Relaxed structures from a DFT study of gaseous CoCl2; name: cobalt dichloride

They can include metastable forms and fragments. An ion may have rearranged or come apart. Learned potentials proposed many of the starting structures.

The cation of CoCl2 (2 Cl and 1 Co atoms, charge +1, quintet), relaxed in ωB97X-D3(BJ):
3
pbc="F F F"
Co 0.001 -0.002 -0.004
Cl 1.863 -0.275 0.747
Cl -1.864 0.277 -0.743

The anion of CoCl2 (2 Cl and 1 Co atoms, charge -1, triplet), relaxed in ωB97X-D3(BJ):
3
pbc="F F F"
Co 0 0 0
Cl 1.855 0.884 -0.727
Cl -1.855 -0.884 0.727
